Relaxed point defects in Hf6RhGa2 (P-62m)

Each is one defect in a periodic cell, named by the atoms that it adds and removes. Nearby atoms may have rearranged, and its site needn't be the most stable one. Unless it was free, the lattice is the bulk crystal's, which may come from another functional.

One Ga vacancy (Ga11Hf36Rh6), relaxed in r2SCAN:
53
Lattice="7.8247 0 -6.6631 -3.9124 6.7764 -6.6631 3.9124 6.7764 6.6631" pbc="T T T"
Hf 5.466 4.048 -10.01
Hf 0.767 6.775 -9.995
Rh 3.905 6.772 -9.992
Hf 5.439 9.534 -9.964
Hf 6.812 1.779 -8.316
Hf 2.895 5.002 -8.321
Hf -1.867 6.782 -8.321
Hf 5.959 6.765 -8.316
Hf 2.895 8.562 -8.347
Hf 6.787 11.779 -8.347
Hf 5.533 4.066 -6.697
Hf 0.769 6.783 -6.653
Rh 3.916 6.795 -6.664
Hf 5.503 9.479 -6.653
Hf 6.796 1.758 -4.993
Ga 3.936 2.282 -4.99
Ga 0 4.518 -4.992
Hf 2.912 5.009 -5.008
Hf -1.881 6.794 -5.008
Hf 5.949 6.789 -4.993
Hf 2.884 8.549 -4.989
Ga -0.032 9.044 -4.99
Ga 7.833 9.003 -4.99
Ga 3.912 11.294 -5.013
Hf 6.804 11.776 -4.989
Hf 1.586 2.71 -3.347
Hf 5.537 4.076 -3.301
Hf 8.586 6.72 -3.301
Hf 0.773 6.795 -3.347
Rh 3.912 6.785 -3.329
Hf 5.484 9.501 -3.332
Hf 1.574 10.829 -3.332
Ga 3.914 2.264 -1.672
Ga 0 4.518 -1.742
Hf 2.879 5.01 -1.653
Hf 5.967 6.765 -1.684
Hf 2.885 8.545 -1.658
Ga -0.006 9.034 -1.672
Ga 7.829 9.031 -1.672
Ga 3.912 11.294 -1.651
Ga 7.825 4.518 -1.59
Hf 1.537 2.759 -0.034
Hf 5.457 4.047 0.011
Hf 0.755 6.728 -0.034
Rh 3.926 6.764 -0.001
Hf 8.601 6.803 0.011
Rh 11.719 6.77 -0.001
Hf 5.49 9.496 0.01
Hf 1.566 10.827 0.01
Hf 2.904 5.006 1.67
Hf 5.962 6.781 1.674
Hf 2.882 8.527 1.655
Rh 3.92 6.773 3.334
